Relaxed structures from a DFT study of CH3C(N)NC(CH)O adsorbed on Cu(111)

They can include metastable forms and reference structures, such as a clean host or a free molecule. Learned potentials proposed many of the starting structures, and made any amorphous part.

A slab (C4Cu64H4N2O), relaxed in rev-vdW-DF2 with the first 32 atoms held:
75
Lattice="10.2041 0 0 -5.102 8.837 0 0 0 25" pbc="T T F"
Cu 1.276 0.736 6
Cu 3.826 0.736 6
Cu 6.378 0.736 6
Cu 8.929 0.736 6
Cu 0 2.946 6
Cu 2.551 2.946 6
Cu 5.102 2.946 6
Cu 7.653 2.946 6
Cu -1.276 5.155 6
Cu 1.275 5.155 6
Cu 3.826 5.155 6
Cu 6.378 5.155 6
Cu -2.551 7.364 6
Cu 0 7.364 6
Cu 2.551 7.364 6
Cu 5.102 7.364 6
Cu 0 0 8.083
Cu 2.551 0 8.083
Cu 5.102 0 8.083
Cu 7.653 0 8.083
Cu -1.276 2.209 8.083
Cu 1.275 2.209 8.083
Cu 3.826 2.209 8.083
Cu 6.378 2.209 8.083
Cu -2.551 4.418 8.083
Cu 0 4.418 8.083
Cu 2.551 4.418 8.083
Cu 5.102 4.418 8.083
Cu -3.827 6.628 8.083
Cu -1.276 6.628 8.083
Cu 1.276 6.628 8.083
Cu 3.826 6.628 8.083
Cu 5.082 1.501 10.132
Cu 7.624 1.506 10.133
Cu -1.309 3.691 10.132
Cu -2.59 5.892 10.139
Cu -0.029 5.901 10.13
Cu 2.526 5.902 10.144
Cu -3.852 8.115 10.143
Cu 1.253 8.129 10.124
Cu 0.001 1.475 10.169
Cu 2.528 1.485 10.18
Cu 1.269 3.679 10.172
Cu 3.795 3.684 10.169
Cu 6.322 3.733 10.239
Cu 5.084 5.899 10.172
Cu -1.295 8.139 10.151
Cu 3.812 8.111 10.151
Cu -2.492 7.361 12.114
Cu 6.376 0.747 12.192
Cu 1.198 0.757 12.247
Cu 3.896 0.762 12.243
Cu 8.86 0.781 12.197
Cu -0.067 2.968 12.203
Cu 7.613 2.973 12.22
Cu -1.276 5.147 12.179
Cu 1.236 5.174 12.208
Cu 3.75 5.166 12.177
Cu 0.017 7.363 12.165
Cu 2.503 7.382 12.196
Cu 4.981 7.414 12.228
Cu 2.469 2.98 12.33
Cu 5.068 2.952 12.288
Cu 6.339 5.151 12.461
N -3.915 6.809 13.513
C 3.48 2.052 13.757
N 2.014 0.105 13.942
C -3.219 7.628 14.318
H 4.124 2.697 14.38
C 2.841 1.049 14.64
H -2.634 5.98 15.534
C -2.558 7.073 15.546
H -1.505 7.385 15.605
O 3.008 1.009 15.855
H -3.047 7.473 16.446

A slab (C4Cu64H4N2O), relaxed in rev-vdW-DF2 with the first 32 atoms held:
75
Lattice="10.2041 0 0 -5.102 8.837 0 0 0 25" pbc="T T F"
Cu 1.276 0.736 6
Cu 3.826 0.736 6
Cu 6.378 0.736 6
Cu 8.929 0.736 6
Cu 0 2.946 6
Cu 2.551 2.946 6
Cu 5.102 2.946 6
Cu 7.653 2.946 6
Cu -1.276 5.155 6
Cu 1.275 5.155 6
Cu 3.826 5.155 6
Cu 6.378 5.155 6
Cu -2.551 7.364 6
Cu 0 7.364 6
Cu 2.551 7.364 6
Cu 5.102 7.364 6
Cu 0 0 8.083
Cu 2.551 0 8.083
Cu 5.102 0 8.083
Cu 7.653 0 8.083
Cu -1.276 2.209 8.083
Cu 1.275 2.209 8.083
Cu 3.826 2.209 8.083
Cu 6.378 2.209 8.083
Cu -2.551 4.418 8.083
Cu 0 4.418 8.083
Cu 2.551 4.418 8.083
Cu 5.102 4.418 8.083
Cu -3.827 6.628 8.083
Cu -1.276 6.628 8.083
Cu 1.276 6.628 8.083
Cu 3.826 6.628 8.083
Cu -0.022 1.469 10.147
Cu 2.533 1.474 10.133
Cu 1.251 3.702 10.125
Cu -2.562 5.903 10.105
Cu -0.018 5.919 10.119
Cu 2.532 5.909 10.136
Cu -1.302 8.109 10.145
Cu 5.097 1.498 10.196
Cu 7.633 1.473 10.16
Cu -1.311 3.684 10.153
Cu 3.82 3.679 10.175
Cu 6.349 3.691 10.168
Cu 5.079 5.898 10.16
Cu -3.862 8.09 10.183
Cu 3.838 8.078 10.195
Cu 1.256 8.16 10.19
Cu 6.462 5.213 12.137
Cu 1.234 0.732 12.212
Cu 3.756 0.722 12.188
Cu 8.941 0.706 12.198
Cu 2.446 2.914 12.16
Cu -0.02 2.951 12.191
Cu 7.707 2.994 12.226
Cu -1.252 5.191 12.172
Cu 1.201 5.175 12.181
Cu 3.671 5.205 12.171
Cu -2.538 7.39 12.208
Cu -0.023 7.391 12.201
Cu 2.5 7.397 12.211
Cu 4.961 2.954 12.326
Cu 6.36 0.725 12.42
Cu 5.086 7.327 12.505
N 6.405 2.345 13.492
O 4.267 4.397 13.857
C 5.943 6.122 13.874
C 5.433 4.851 14.291
H -3.447 6.49 14.514
C 6.5 2.823 14.777
N 6.128 4.032 15.133
H 8.121 1.603 15.473
C 7.122 1.924 15.807
H 6.512 1.014 15.918
H 7.197 2.437 16.771

A slab (C4Cu64H4N2O), relaxed in rev-vdW-DF2 with the first 32 atoms held:
75
Lattice="10.2041 0 0 -5.102 8.837 0 0 0 25" pbc="T T F"
Cu 1.276 0.736 6
Cu 3.826 0.736 6
Cu 6.378 0.736 6
Cu 8.929 0.736 6
Cu 0 2.946 6
Cu 2.551 2.946 6
Cu 5.102 2.946 6
Cu 7.653 2.946 6
Cu -1.276 5.155 6
Cu 1.275 5.155 6
Cu 3.826 5.155 6
Cu 6.378 5.155 6
Cu -2.551 7.364 6
Cu 0 7.364 6
Cu 2.551 7.364 6
Cu 5.102 7.364 6
Cu 0 0 8.083
Cu 2.551 0 8.083
Cu 5.102 0 8.083
Cu 7.653 0 8.083
Cu -1.276 2.209 8.083
Cu 1.275 2.209 8.083
Cu 3.826 2.209 8.083
Cu 6.378 2.209 8.083
Cu -2.551 4.418 8.083
Cu 0 4.418 8.083
Cu 2.551 4.418 8.083
Cu 5.102 4.418 8.083
Cu -3.827 6.628 8.083
Cu -1.276 6.628 8.083
Cu 1.276 6.628 8.083
Cu 3.826 6.628 8.083
Cu -0.018 1.488 10.14
Cu 2.527 1.48 10.12
Cu 5.075 1.491 10.14
Cu 7.629 1.505 10.129
Cu -1.302 3.718 10.137
Cu 3.8 3.711 10.148
Cu 6.36 3.718 10.134
Cu 1.254 8.111 10.143
Cu 3.807 8.11 10.147
Cu 1.259 3.702 10.15
Cu 0.006 5.885 10.18
Cu 2.524 5.888 10.195
Cu 5.051 5.89 10.184
Cu -2.577 5.953 10.214
Cu -3.841 8.093 10.155
Cu -1.306 8.095 10.152
Cu 2.538 2.927 12.121
Cu 1.152 0.745 12.165
Cu 3.881 0.756 12.157
Cu 6.371 0.765 12.185
Cu 8.872 0.768 12.191
Cu -0.082 2.982 12.172
Cu 5.126 2.993 12.165
Cu 7.624 2.984 12.212
Cu -1.311 5.198 12.225
Cu 6.351 5.196 12.225
Cu 0.003 7.366 12.189
Cu 2.521 7.419 12.199
Cu 5.041 7.364 12.194
Cu 1.239 5.156 12.393
Cu 3.794 5.169 12.399
Cu -2.585 7.392 12.511
N 2.526 0.274 13.512
C 2.501 4.951 13.923
N 2.524 2.53 14.011
C 2.5 1.246 14.447
H 2.5 5.839 14.572
C 2.51 3.727 14.766
C 2.443 0.885 15.9
O 2.499 3.767 15.995
H -2.69 8.633 16.012
H 1.565 1.347 16.372
H 3.316 1.299 16.426

A slab (C4Cu64H4N2O), relaxed in rev-vdW-DF2 with the first 32 atoms held:
75
Lattice="10.2041 0 0 -5.102 8.837 0 0 0 25" pbc="T T F"
Cu 1.276 0.736 6
Cu 3.826 0.736 6
Cu 6.378 0.736 6
Cu 8.929 0.736 6
Cu 0 2.946 6
Cu 2.551 2.946 6
Cu 5.102 2.946 6
Cu 7.653 2.946 6
Cu -1.276 5.155 6
Cu 1.275 5.155 6
Cu 3.826 5.155 6
Cu 6.378 5.155 6
Cu -2.551 7.364 6
Cu 0 7.364 6
Cu 2.551 7.364 6
Cu 5.102 7.364 6
Cu 0 0 8.083
Cu 2.551 0 8.083
Cu 5.102 0 8.083
Cu 7.653 0 8.083
Cu -1.276 2.209 8.083
Cu 1.275 2.209 8.083
Cu 3.826 2.209 8.083
Cu 6.378 2.209 8.083
Cu -2.551 4.418 8.083
Cu 0 4.418 8.083
Cu 2.551 4.418 8.083
Cu 5.102 4.418 8.083
Cu -3.827 6.628 8.083
Cu -1.276 6.628 8.083
Cu 1.276 6.628 8.083
Cu 3.826 6.628 8.083
Cu -0.024 1.48 10.141
Cu 5.087 1.484 10.139
Cu -1.301 3.7 10.13
Cu 6.346 3.691 10.137
Cu -2.593 5.909 10.122
Cu -3.855 8.119 10.14
Cu -1.297 8.112 10.14
Cu 2.523 1.5 10.156
Cu 7.661 1.473 10.194
Cu 1.252 3.715 10.155
Cu 3.784 3.693 10.179
Cu -0.01 5.902 10.153
Cu 2.537 5.904 10.159
Cu 5.054 5.892 10.152
Cu 1.264 8.105 10.159
Cu 3.796 8.136 10.217
Cu -0.098 3.014 12.132
Cu 1.284 0.689 12.205
Cu 3.827 0.741 12.19
Cu 6.362 0.749 12.215
Cu 2.532 2.929 12.246
Cu 5.087 2.938 12.199
Cu 7.583 2.985 12.201
Cu -1.339 5.199 12.167
Cu 6.347 5.164 12.199
Cu 5.093 7.336 12.185
Cu -2.576 7.366 12.191
Cu -0.059 7.408 12.215
Cu 3.821 5.151 12.308
Cu 1.213 5.277 12.268
Cu 2.511 7.389 12.269
Cu 8.886 0.745 12.466
N 0.15 1.492 13.543
C 2.548 5.498 13.778
N 1.608 3.255 13.967
C 0.536 2.491 14.349
H 2.799 6.377 14.394
C 2.024 4.436 14.663
H -1.161 2.168 15.595
C -0.25 2.776 15.597
H -0.502 3.844 15.669
O 1.932 4.551 15.882
H 0.356 2.543 16.483

A slab (C4Cu64H4N2O), relaxed in rev-vdW-DF2 with the first 32 atoms held:
75
Lattice="10.2041 0 0 -5.102 8.837 0 0 0 25" pbc="T T F"
Cu 1.276 0.736 6
Cu 3.826 0.736 6
Cu 6.378 0.736 6
Cu 8.929 0.736 6
Cu 0 2.946 6
Cu 2.551 2.946 6
Cu 5.102 2.946 6
Cu 7.653 2.946 6
Cu -1.276 5.155 6
Cu 1.275 5.155 6
Cu 3.826 5.155 6
Cu 6.378 5.155 6
Cu -2.551 7.364 6
Cu 0 7.364 6
Cu 2.551 7.364 6
Cu 5.102 7.364 6
Cu 0 0 8.083
Cu 2.551 0 8.083
Cu 5.102 0 8.083
Cu 7.653 0 8.083
Cu -1.276 2.209 8.083
Cu 1.275 2.209 8.083
Cu 3.826 2.209 8.083
Cu 6.378 2.209 8.083
Cu -2.551 4.418 8.083
Cu 0 4.418 8.083
Cu 2.551 4.418 8.083
Cu 5.102 4.418 8.083
Cu -3.827 6.628 8.083
Cu -1.276 6.628 8.083
Cu 1.276 6.628 8.083
Cu 3.826 6.628 8.083
Cu 5.077 1.481 10.144
Cu 6.354 3.691 10.128
Cu 5.068 5.912 10.128
Cu -3.856 8.118 10.132
Cu -1.299 8.102 10.145
Cu 1.256 8.107 10.147
Cu -0.019 1.507 10.169
Cu 2.51 1.477 10.174
Cu 7.655 1.481 10.162
Cu -1.28 3.7 10.163
Cu 1.256 3.69 10.206
Cu 3.783 3.68 10.162
Cu -2.564 5.89 10.161
Cu -0.02 5.89 10.157
Cu 2.506 5.898 10.171
Cu 3.812 8.131 10.153
Cu 3.825 0.719 12.194
Cu 6.364 0.75 12.208
Cu 5.106 2.955 12.195
Cu 7.569 2.963 12.178
Cu 3.812 5.181 12.192
Cu 6.311 5.174 12.19
Cu 5.059 7.339 12.206
Cu -2.596 7.386 12.185
Cu -0.015 7.411 12.197
Cu 2.541 7.408 12.194
Cu 1.225 0.643 12.252
Cu 8.906 0.764 12.273
Cu -0.104 2.943 12.29
Cu 2.624 2.932 12.256
Cu -1.407 5.243 12.284
Cu 1.305 5.234 12.296
N -0.081 4.575 13.46
C 0.25 1.432 13.759
O 2.313 2.6 14.177
H -0.584 1.084 14.395
C 1.064 2.425 14.427
C -0.064 4.356 14.823
N 0.468 3.279 15.331
H -1.776 5.454 15.488
H -0.261 6.369 15.533
C -0.702 5.377 15.718
H -0.568 5.102 16.77
